Relaxed surfaces of CaRuAl2 (Cmcm)

Miller indices refer to the conventional cell with roughly a = 4.1 Å, b = 10.2 Å, c = 7.1 Å. A slab's termination, or an adsorbate's site, needn't be the most stable one. Unless it was free, the lattice is the bulk crystal's, which may come from another functional.

A (010) slab (12 Al, 6 Ca and 6 Ru atoms), relaxed in r2SCAN:
24
Lattice="4.0813 0 0 0 7.2184 0 0 0 30.1166" pbc="T T F"
Ca 0 1.805 7.748
Al 2.041 4.094 8.861
Al 2.041 6.734 8.861
Ru 0 5.414 9.345
Ru 2.041 1.805 9.846
Al 0 0.413 10.579
Al 0 3.196 10.579
Ca 2.041 5.414 11.8
Ca 2.041 1.805 12.943
Al 0 4.042 14.173
Al 0 6.785 14.173
Ru 2.041 5.414 14.761
Ru 0 1.805 15.356
Al 2.041 0.433 15.943
Al 2.041 3.176 15.943
Ca 0 5.414 17.174
Ca 0 1.805 18.317
Al 2.041 4.022 19.538
Al 2.041 6.805 19.538
Ru 0 5.414 20.271
Ru 2.041 1.805 20.772
Al 0 0.485 21.255
Al 0 3.125 21.255
Ca 2.041 5.414 22.368
